Relaxed structures: Cu(001) on BaO-ended BaZrO3(001) (cubic perovskite structure)

The metal film is strained to fit the substrate, and the learned potential PET-MAD placed it. DFT then relaxed the substrate's upper half and the film's two nearest planes, with the rest of the film rigid.

The substrate's slab alone (10 Ba, 30 O and 10 Zr atoms), relaxed in r2SCAN+rVV10:
50
Lattice="4.1933 8.3866 0 -8.3866 4.1933 0 0 0 25.0768" pbc="T T F"
O -4.193 2.097 5.502
Zr -2.096 2.097 5.516
O 0 2.097 5.502
O -6.29 4.193 5.5
O -2.097 4.193 5.5
O 2.097 4.193 5.5
Zr -6.29 6.29 5.516
O -4.193 6.29 5.502
Zr -2.096 6.29 5.516
O 0 6.29 5.502
Zr 2.097 6.29 5.516
O -2.097 8.386 5.5
O 2.096 8.386 5.5
O -4.194 10.483 5.502
Zr -2.096 10.483 5.516
Ba 0 0 7.491
O -2.097 2.097 7.491
Ba -4.193 4.193 7.491
Ba 0 4.193 7.491
O -6.29 6.29 7.491
O -2.097 6.29 7.491
O 2.097 6.29 7.491
Ba -4.193 8.387 7.491
Ba 0 8.387 7.491
O -2.097 10.483 7.491
O 0 2.095 9.643
O -6.29 4.193 9.643
O -2.096 4.193 9.643
O 2.097 4.193 9.643
O -4.193 6.289 9.643
O 0 6.289 9.643
O -2.096 8.386 9.643
O 2.097 8.386 9.643
O -4.193 10.482 9.643
O 0 10.482 9.643
Zr -2.098 2.1 9.671
Zr -6.291 6.294 9.671
Zr -2.098 6.294 9.671
Zr 2.095 6.294 9.671
Zr -2.098 10.487 9.671
Ba -0.007 0.018 11.556
Ba -4.2 4.212 11.556
Ba -0.007 4.212 11.556
Ba -4.2 8.405 11.556
Ba -0.007 8.405 11.556
O -2.09 2.081 11.696
O -6.284 6.274 11.696
O -2.09 6.274 11.696
O 2.103 6.274 11.696
O -2.09 10.467 11.696

The strained film alone (52 Cu atoms), relaxed in r2SCAN+rVV10:
52
Lattice="4.1933 8.3866 0 -8.3866 4.1933 0 0 0 25.0768" pbc="T T F"
Cu -0.441 2.531 14.082
Cu -3.989 3.499 14.082
Cu 1.817 3.821 14.082
Cu -7.537 4.466 14.082
Cu -1.731 4.789 14.082
Cu -5.279 5.757 14.082
Cu 0.527 6.079 14.082
Cu -3.022 7.047 14.082
Cu 2.784 7.369 14.082
Cu -0.764 8.337 14.082
Cu -4.312 9.305 14.082
Cu 1.494 9.627 14.082
Cu -2.054 10.595 14.082
Cu -0.924 0.757 15.739
Cu -2.214 3.015 15.739
Cu -5.762 3.983 15.739
Cu 0.044 4.305 15.739
Cu -3.504 5.273 15.739
Cu 2.302 5.596 15.739
Cu -7.053 6.241 15.739
Cu -1.246 6.563 15.739
Cu -4.795 7.531 15.739
Cu 1.011 7.854 15.739
Cu -2.537 8.821 15.739
Cu -0.279 10.112 15.739
Cu -3.827 11.079 15.739
Cu -0.44 2.533 17.486
Cu -3.988 3.5 17.486
Cu 1.818 3.823 17.486
Cu -7.536 4.468 17.486
Cu -1.73 4.791 17.486
Cu -5.278 5.758 17.486
Cu 0.528 6.081 17.486
Cu -3.02 7.049 17.486
Cu 2.786 7.371 17.486
Cu -0.762 8.339 17.486
Cu -4.31 9.307 17.486
Cu 1.496 9.629 17.486
Cu -2.053 10.597 17.486
Cu -0.924 0.759 19.267
Cu -2.214 3.017 19.267
Cu -5.762 3.984 19.267
Cu 0.044 4.307 19.267
Cu -3.504 5.274 19.267
Cu 2.302 5.597 19.267
Cu -7.052 6.242 19.267
Cu -1.246 6.565 19.267
Cu -4.794 7.532 19.267
Cu 1.012 7.855 19.267
Cu -2.536 8.823 19.267
Cu -0.278 10.113 19.267
Cu -3.827 11.081 19.267
